Relaxed point defects in Li12CdHg5Si6O24 (Pm)

Each is one defect in a periodic cell, named by the atoms that it adds and removes. Nearby atoms may have rearranged, and its site needn't be the most stable one. Unless it was free, the lattice is the bulk crystal's, which may come from another functional.

One interstitial H atom (Cd2HHg10Li24O48Si12, charge +1), loosely relaxed in r2SCAN:
97
Lattice="7.3718 -6.5529 0.0041 7.3718 6.5529 0.0041 -3.2678 0 11.0472" pbc="T T T"
O 12.44 -0.033 0.146
O 4.304 -3.273 0.249
O 5.174 -0.014 0.198
O 4.318 3.188 0.162
O 9.044 -3.325 0.355
O 9.034 3.288 0.399
Li 8.023 -4.936 0.649
Li 8.072 -1.652 0.643
Li 8.047 4.934 0.649
Li 8.065 1.628 0.66
Li 12.281 -1.677 1.189
O 1.733 0.003 1.174
O 9.131 -0.013 1.154
Li 4.957 1.635 1.234
Li 12.293 1.623 1.203
Li 4.95 -1.658 1.257
O 6.665 -4.592 2.033
O 6.699 -1.997 2.012
O 6.696 1.976 2.029
O 6.661 4.57 2.009
Hg 10.043 -3.283 2.513
Hg 10.052 3.264 2.549
O 3.609 -1.294 2.634
O 11.001 -1.31 2.625
Si 2.6 0.001 2.575
Si 9.997 -0.009 2.552
O 3.618 1.291 2.631
O 11.007 1.285 2.634
Hg -0.627 -0.016 2.928
Si 6.774 -3.287 3.028
Hg 6.774 -0.015 2.968
Si 6.77 3.279 3.025
O 1.57 0.011 3.839
O 8.985 -0.001 3.839
O 8.181 -3.287 3.877
O 8.173 3.302 3.881
O 5.531 -3.27 4.087
O 5.53 3.285 4.086
Li 4.504 -4.901 4.342
Li 4.501 -1.627 4.343
Li 4.512 1.643 4.34
Li 4.501 4.912 4.345
Li 8.749 -1.675 4.839
Li 8.741 1.682 4.827
Li 1.404 -1.63 4.861
O 5.536 0.006 4.898
Li 1.445 1.663 4.853
O 12.856 0.012 4.984
O 3.124 -1.955 5.707
O 10.511 -1.963 5.733
O 3.172 2 5.73
O 10.502 2.007 5.716
Hg 6.486 -3.256 6.236
Si -0.826 0.029 6.197
Hg 6.49 3.256 6.234
O 0.099 -1.298 6.293
O 7.477 -1.289 6.294
Si 6.466 0.007 6.256
O 0.147 1.329 6.267
O 7.487 1.298 6.291
Hg 10.357 0.028 6.512
Si 3.203 -3.241 6.718
Hg 3.252 0.016 6.675
Si 3.239 3.291 6.74
O 4.615 -3.224 7.561
O 5.472 0.02 7.553
O -1.724 0.117 7.647
O 4.65 3.324 7.59
O 1.97 -3.265 7.779
O 2 3.288 7.793
Li 8.312 -1.667 8.031
Li 0.949 -1.644 8.037
Li 1.019 1.67 8.015
Li 8.3 1.671 8.047
H -1.117 0.578 8.284
Li 5.225 -1.619 8.562
O 1.948 0.011 8.606
O 9.297 -0.001 8.56
Li 5.232 1.658 8.583
Li 5.222 4.88 8.634
Li 5.02 -4.659 8.702
O 6.951 -2.017 9.38
O -0.408 -1.936 9.436
O -0.479 1.864 9.367
O 6.958 1.961 9.429
Si 2.906 0.011 9.948
Si 10.207 0.009 9.931
O 3.802 -5.222 10.006
Hg 2.869 -3.205 9.986
O 3.918 -1.281 9.974
O 3.905 1.307 9.989
Hg 2.978 3.297 9.976
O 3.885 5.297 9.975
Si 7.021 -3.339 10.342
Cd 7.087 -0.034 10.324
Si 7.019 3.28 10.396
Cd -0.165 -0.035 10.503

One interstitial H atom (Cd2HHg10Li24O48Si12, charge -1), loosely relaxed in r2SCAN:
97
Lattice="7.3718 -6.5529 0.0041 7.3718 6.5529 0.0041 -3.2678 0 11.0472" pbc="T T T"
O 5.112 0 0.094
O 12.402 -0.001 0.124
O 4.329 -3.234 0.239
O 4.329 3.232 0.239
O 9.056 -3.329 0.365
O 9.057 3.327 0.365
Li 8.021 -4.948 0.646
Li 8.078 -1.652 0.613
Li 8.078 1.65 0.613
Li 8.021 4.946 0.646
O 1.717 -0.001 1.147
O 9.158 -0.001 1.076
Li 12.284 -1.633 1.191
Li 12.285 1.632 1.19
Li 5.004 -1.598 1.253
Li 5.005 1.597 1.253
O 6.741 -2.127 1.839
O 6.741 2.126 1.839
O 6.665 -4.666 2.016
O 6.663 4.665 2.015
Hg 10.006 -3.289 2.542
Si 2.573 -0.001 2.549
Si 9.994 -0.001 2.477
Hg 10.006 3.284 2.541
O 3.577 -1.301 2.61
O 10.977 -1.303 2.612
O 3.579 1.297 2.61
O 10.978 1.3 2.612
Si 6.759 -3.302 2.936
H 5.33 0.002 2.861
Si 6.759 3.302 2.936
Hg -0.659 -0.001 3.051
Hg 6.922 -0.002 3.164
O 1.573 0 3.833
O 8.943 0 3.753
O 8.134 -3.295 3.865
O 8.134 3.295 3.864
O 5.504 -3.26 4.001
O 5.504 3.257 4.001
Li 4.469 -4.897 4.32
Li 4.469 4.895 4.32
Li 4.486 -1.604 4.351
Li 4.487 1.602 4.351
Li 8.738 -1.66 4.868
Li 1.381 -1.622 4.883
Li 1.381 1.62 4.884
Li 8.738 1.659 4.868
O 12.814 -0.001 4.951
O 5.207 -0.001 5.359
O 3.093 -2.015 5.682
O 10.476 -1.96 5.707
O 3.093 2.014 5.682
O 10.476 1.959 5.707
Hg 6.451 -3.27 6.163
Hg 6.451 3.268 6.163
O 0.034 -1.298 6.292
O 7.427 -1.295 6.281
Si -0.972 -0.001 6.284
O 0.035 1.295 6.292
O 7.428 1.293 6.281
Si 6.421 -0.001 6.454
Si 3.199 -3.283 6.698
Hg 10.581 -0.001 6.68
Si 3.199 3.281 6.698
Hg 3.344 -0.001 6.755
O 4.616 -3.292 7.549
O 4.616 3.291 7.549
O -1.954 -0.001 7.585
O 1.977 -3.281 7.778
O 1.977 3.279 7.778
O 5.708 -0.001 7.914
Li 0.944 -1.652 7.992
Li 8.301 -1.685 8.012
Li 0.944 1.65 7.991
Li 8.301 1.683 8.012
O 2.005 0 8.516
Li 5.208 -4.913 8.592
Li 5.246 -1.725 8.621
O 9.274 -0.001 8.563
Li 5.246 1.723 8.622
Li 5.208 4.911 8.592
O 6.994 -2.033 9.404
O -0.394 -1.911 9.4
O -0.394 1.909 9.4
O 6.994 2.031 9.403
Si 2.905 -0.001 9.908
Si 10.192 -0.001 9.932
O 3.838 -5.267 9.979
Hg 2.93 -3.262 9.995
O 3.906 -1.296 9.956
O 3.906 1.294 9.956
Hg 2.929 3.26 9.994
O 3.838 5.264 9.979
Cd 7.042 -0.001 10.177
Si 7.055 -3.331 10.383
Cd -0.252 -0.001 10.396
Si 7.056 3.329 10.382

One interstitial H atom (Cd2HHg10Li24O48Si12, atomic moments summing to 0.8 μB), loosely relaxed in r2SCAN:
97
Lattice="7.3718 -6.5529 0.0041 7.3718 6.5529 0.0041 -3.2678 0 11.0472" pbc="T T T"
O 5.099 0 0.127
O 4.33 -3.27 0.221
O 12.458 -0.001 0.168
O 4.33 3.269 0.221
O 9.059 -3.299 0.386
O 9.058 3.296 0.386
Li 8.042 -4.931 0.643
Li 8.071 -1.639 0.616
Li 8.072 1.636 0.615
Li 8.042 4.929 0.644
O 1.747 0 1.143
O 9.134 -0.001 1.093
Li 4.976 -1.655 1.194
Li 12.289 -1.639 1.221
Li 12.289 1.637 1.221
Li 4.978 1.656 1.19
O 6.735 2.051 1.948
O 6.68 -4.614 2.021
O 6.734 -2.048 1.951
O 6.68 4.615 2.023
Hg 10.01 -3.293 2.541
Si 2.6 -0.004 2.542
Si 9.953 -0.003 2.509
Hg 10.01 3.284 2.542
O 3.621 -1.297 2.609
O 10.95 -1.298 2.639
O 3.628 1.286 2.609
O 10.953 1.291 2.639
H 5.168 0.018 2.662
Si 6.772 -3.298 3.002
Hg -0.628 0.001 3.012
Hg 6.806 0.002 3.04
Si 6.772 3.298 3.002
O 8.858 -0.002 3.745
O 1.598 0 3.825
O 8.161 -3.298 3.893
O 8.16 3.296 3.894
O 5.517 -3.274 4.05
O 5.516 3.271 4.049
Li 4.48 -4.91 4.336
Li 4.48 4.907 4.336
Li 4.491 -1.648 4.353
Li 4.492 1.645 4.355
Li 1.386 -1.624 4.889
Li 8.744 -1.647 4.878
O 12.849 -0.001 4.921
Li 1.386 1.623 4.89
Li 8.743 1.645 4.878
O 5.403 -0.002 5.06
O 3.124 -1.989 5.706
O 10.486 -1.97 5.712
O 3.124 1.987 5.706
O 10.486 1.969 5.712
Hg 6.479 -3.274 6.233
Hg 6.479 3.272 6.233
O 0.052 -1.296 6.294
O 7.439 -1.296 6.306
Si -0.957 -0.001 6.268
Si 6.426 -0.002 6.341
O 0.053 1.294 6.295
O 7.439 1.293 6.306
Si 3.206 -3.282 6.712
Hg 3.283 -0.001 6.678
Hg 10.589 -0.001 6.696
Si 3.206 3.28 6.712
O 4.613 -3.29 7.571
O -1.947 -0.001 7.565
O 4.613 3.289 7.571
O 5.496 -0.001 7.68
O 1.965 -3.28 7.769
O 1.966 3.277 7.77
Li 8.305 -1.666 8.026
Li 0.94 -1.646 8.007
Li 0.94 1.644 8.007
Li 8.305 1.663 8.026
O 1.955 -0.001 8.549
Li 5.213 -4.913 8.588
Li 5.216 -1.676 8.602
O 9.289 -0.001 8.593
Li 5.216 1.674 8.602
Li 5.213 4.912 8.588
O 6.961 -1.98 9.409
O -0.407 -1.945 9.404
O -0.407 1.944 9.404
O 6.962 1.978 9.409
Hg 2.936 -3.277 9.949
Si 2.874 -0.001 9.917
Hg 2.937 3.274 9.948
O 3.867 -5.265 9.988
O 3.878 -1.297 9.975
Si 10.225 -0.001 9.951
O 3.878 1.294 9.975
O 3.866 5.262 9.988
Cd -0.253 -0.001 10.349
Cd 7.114 -0.001 10.285
Si 7.043 -3.293 10.379
Si 7.043 3.292 10.379

One interstitial H atom (Cd2HHg10Li24O48Si12, charge +1), loosely relaxed in HSE06:
97
Lattice="7.3718 -6.5529 0.0041 7.3718 6.5529 0.0041 -3.2678 0 11.0472" pbc="T T T"
O 12.444 -0.032 0.134
O 4.313 -3.271 0.238
O 5.173 -0.012 0.188
O 4.324 3.193 0.152
O 9.056 -3.323 0.36
O 9.047 3.287 0.403
Li 8.02 -4.93 0.647
Li 8.064 -1.655 0.639
Li 8.043 4.927 0.647
Li 8.059 1.631 0.655
Li 12.285 -1.668 1.194
O 1.734 0.002 1.176
O 9.132 -0.013 1.153
Li 4.96 1.635 1.237
Li 12.295 1.62 1.207
Li 4.952 -1.652 1.262
O 6.664 -4.594 2.045
O 6.696 -1.991 2.027
O 6.693 1.972 2.042
O 6.66 4.575 2.023
Hg 10.026 -3.283 2.497
Si 9.993 -0.009 2.55
Hg 10.034 3.267 2.53
O 3.595 -1.299 2.633
O 10.985 -1.315 2.622
Si 2.599 0.002 2.575
O 3.603 1.298 2.629
O 10.989 1.293 2.63
Hg -0.604 -0.015 2.942
Si 6.777 -3.285 3.03
Hg 6.791 -0.013 2.986
Si 6.775 3.279 3.027
O 1.568 0.01 3.836
O 8.979 -0.002 3.831
O 8.189 -3.286 3.865
O 8.182 3.3 3.87
O 5.543 -3.271 4.096
O 5.542 3.285 4.093
Li 4.497 -4.897 4.335
Li 4.495 -1.632 4.34
Li 4.506 1.646 4.335
Li 4.496 4.907 4.336
Li 8.75 -1.672 4.845
Li 8.742 1.679 4.835
Li 1.41 -1.63 4.869
O 5.543 0.005 4.893
Li 1.445 1.662 4.862
O 12.871 0.012 4.97
O 3.125 -1.953 5.724
O 10.513 -1.954 5.744
O 3.171 1.998 5.741
O 10.502 1.998 5.731
Hg 6.475 -3.254 6.219
Si -0.825 0.028 6.192
Hg 6.478 3.258 6.217
O 0.087 -1.303 6.297
O 7.463 -1.293 6.298
Si 6.463 0.007 6.253
O 0.132 1.333 6.274
O 7.471 1.303 6.295
Hg 10.367 0.025 6.529
Si 3.21 -3.245 6.721
Hg 3.27 0.016 6.688
Si 3.246 3.294 6.738
O 4.626 -3.23 7.55
O 5.462 0.018 7.542
O -1.725 0.113 7.64
O 4.659 3.324 7.575
O 1.985 -3.266 7.787
O 2.014 3.289 7.796
Li 8.31 -1.669 8.03
Li 0.95 -1.647 8.035
Li 1.022 1.673 8.015
Li 8.298 1.672 8.044
H -1.129 0.574 8.273
Li 5.226 -1.619 8.566
O 1.967 0.011 8.591
O 9.316 -0.001 8.552
Li 5.235 1.654 8.585
Li 5.226 4.872 8.641
Li 5.025 -4.647 8.714
O 6.951 -2.013 9.39
O -0.406 -1.937 9.442
O -0.476 1.868 9.376
O 6.958 1.961 9.435
Si 2.906 0.009 9.942
Si 10.215 0.007 9.926
O 3.798 -5.22 10.001
Hg 2.853 -3.208 9.969
O 3.903 -1.289 9.973
O 3.894 1.31 9.985
Hg 2.959 3.293 9.957
O 3.875 5.286 9.974
Si 7.026 -3.337 10.344
Cd 7.095 -0.031 10.34
Si 7.026 3.28 10.398
Cd -0.166 -0.034 10.509

One interstitial H atom (Cd2HHg10Li24O48Si12, charge -1), loosely relaxed in HSE06:
97
Lattice="7.3718 -6.5529 0.0041 7.3718 6.5529 0.0041 -3.2678 0 11.0472" pbc="T T T"
O 5.117 -0.001 0.083
O 12.402 -0.001 0.111
O 4.337 -3.232 0.226
O 4.337 3.231 0.226
O 9.068 -3.332 0.369
O 9.068 3.33 0.369
Li 8.016 -4.945 0.643
Li 8.07 -1.66 0.613
Li 8.07 1.658 0.613
Li 8.015 4.943 0.643
O 1.716 -0.001 1.144
O 9.157 -0.001 1.078
Li 12.287 -1.63 1.192
Li 12.288 1.629 1.192
Li 5.011 -1.592 1.264
Li 5.011 1.591 1.263
O 6.742 -2.136 1.846
O 6.742 2.135 1.846
O 6.663 -4.674 2.029
O 6.662 4.673 2.029
Hg 9.987 -3.284 2.525
Si 2.564 -0.001 2.548
Si 9.994 -0.001 2.475
Hg 9.987 3.28 2.524
O 3.554 -1.305 2.608
O 10.964 -1.308 2.608
O 3.556 1.302 2.608
O 10.966 1.304 2.608
Si 6.765 -3.309 2.938
H 5.334 0.001 2.866
Si 6.765 3.308 2.938
Hg -0.638 -0.001 3.066
Hg 6.929 -0.001 3.153
O 1.566 0 3.831
O 8.952 -0.001 3.755
O 8.142 -3.296 3.857
O 8.142 3.296 3.856
O 5.515 -3.261 4.006
O 5.516 3.258 4.006
Li 4.464 -4.895 4.317
Li 4.48 -1.602 4.347
Li 4.481 1.599 4.347
Li 4.464 4.892 4.316
Li 8.74 -1.661 4.879
Li 1.385 -1.62 4.891
O 12.828 -0.001 4.941
Li 1.385 1.619 4.892
Li 8.74 1.66 4.879
O 5.204 -0.001 5.369
O 3.091 -2.011 5.699
O 10.477 -1.956 5.721
O 3.091 2.01 5.698
O 10.477 1.954 5.721
Hg 6.437 -3.267 6.145
Hg 6.437 3.264 6.145
O 0.021 -1.303 6.297
O 7.414 -1.299 6.288
Si -0.972 -0.001 6.278
O 0.022 1.301 6.297
O 7.415 1.297 6.288
Si 6.416 -0.001 6.459
Si 3.205 -3.284 6.701
Hg 3.365 -0.001 6.748
Hg 10.599 -0.001 6.692
Si 3.205 3.282 6.701
O 4.627 -3.291 7.534
O 4.627 3.29 7.534
O -1.962 -0.001 7.569
O 1.99 -3.281 7.786
O 1.99 3.279 7.786
O 5.701 -0.001 7.916
Li 0.944 -1.655 7.989
Li 8.301 -1.688 8.011
Li 0.944 1.652 7.989
Li 8.301 1.686 8.011
O 2.026 -0.001 8.502
Li 5.212 -4.916 8.591
Li 5.249 -1.723 8.628
O 9.292 -0.001 8.552
Li 5.249 1.722 8.628
Li 5.212 4.914 8.591
O 6.996 -2.032 9.411
O -0.394 -1.909 9.405
O -0.394 1.908 9.405
O 6.996 2.031 9.411
Si 2.907 -0.001 9.899
Si 10.195 -0.001 9.926
O 3.83 -5.262 9.977
Hg 2.913 -3.264 9.974
O 3.893 -1.303 9.955
O 3.894 1.301 9.956
Hg 2.912 3.261 9.974
O 3.829 5.259 9.976
Cd 7.049 -0.001 10.191
Si 7.06 -3.333 10.383
Cd -0.245 -0.001 10.409
Si 7.061 3.331 10.383

One interstitial H atom (Cd2HHg10Li24O48Si12, atomic moments summing to 0.7 μB), loosely relaxed in HSE06:
97
Lattice="7.3718 -6.5529 0.0041 7.3718 6.5529 0.0041 -3.2678 0 11.0472" pbc="T T T"
O 4.319 3.193 0.15
O 4.309 -3.26 0.233
O 5.176 -0.011 0.214
O 12.498 -0.024 0.286
O 9.057 -3.328 0.376
O 9.046 3.295 0.419
Li 8.014 -4.924 0.643
Li 8.071 -1.653 0.624
Li 8.068 1.629 0.639
Li 8.034 4.924 0.645
O 9.163 -0.013 1.1
Li 12.287 -1.692 1.222
O 1.734 0.002 1.158
Li 4.958 1.643 1.239
Li 12.297 1.648 1.237
Li 4.95 -1.657 1.264
O 6.676 -4.58 2.038
O 6.7 -1.984 2.015
O 6.696 1.968 2.027
O 6.672 4.564 2.018
Hg 10.021 -3.273 2.534
Si 9.991 -0.008 2.516
O 3.589 -1.293 2.627
O 10.988 -1.308 2.614
Si 2.587 0.003 2.563
O 3.598 1.294 2.624
O 10.991 1.287 2.624
Hg 10.029 3.258 2.566
Hg -0.627 -0.013 2.927
Si 6.781 -3.274 3.021
Hg 6.787 -0.011 2.996
Si 6.778 3.269 3.018
O 1.562 0.012 3.824
O 8.958 -0.002 3.778
O 8.181 -3.277 3.871
O 8.173 3.289 3.877
O 5.535 -3.263 4.073
O 5.533 3.276 4.069
Li 4.489 -1.624 4.342
Li 4.499 1.637 4.339
Li 4.483 4.92 4.348
Li 4.48 -4.91 4.352
Li 1.416 -1.633 4.857
Li 8.776 -1.63 4.867
O 5.533 0.004 4.892
Li 8.772 1.633 4.862
Li 1.453 1.665 4.853
O 12.911 0.017 4.96
O 10.497 -2.035 5.635
O 10.485 2.07 5.629
O 3.129 -1.917 5.723
O 3.173 1.954 5.744
Hg 6.457 -3.259 6.211
Si -0.79 0.03 6.187
Hg 6.465 3.265 6.208
O 0.116 -1.305 6.278
O 7.444 -1.295 6.293
Si 6.447 0.005 6.259
O 0.161 1.34 6.265
O 7.451 1.301 6.291
Si 3.199 -3.247 6.676
Hg 3.246 0.01 6.715
Hg 10.473 0.017 6.705
Si 3.237 3.292 6.691
O 4.61 -3.244 7.53
O 5.458 0.014 7.553
O 4.646 3.331 7.551
O -1.634 0.108 7.664
O 1.971 -3.265 7.752
O 2.007 3.293 7.764
Li 0.933 -1.653 8.029
Li 8.3 -1.66 8.02
Li 1.021 1.686 8.011
Li 8.288 1.659 8.034
H -1.035 0.597 8.28
Li 5.215 -1.627 8.562
O 1.927 0.01 8.618
Li 5.225 1.655 8.578
Li 5.2 4.901 8.621
Li 4.995 -4.703 8.674
O 9.127 -0.006 8.743
O 6.927 -2.027 9.389
O -0.426 -1.93 9.447
O -0.481 1.862 9.385
O 6.931 1.979 9.436
Hg 2.832 -3.219 9.92
Hg 2.941 3.3 9.913
O 3.777 -5.228 10.005
O 3.885 -1.288 9.97
Si 2.887 0.009 9.951
Si 10.171 0.009 10.002
O 3.877 1.308 9.98
O 3.848 5.297 9.982
Si 7.015 -3.34 10.349
Cd 7.176 -0.029 10.306
Si 7.014 3.287 10.403
Cd -0.155 -0.036 10.505
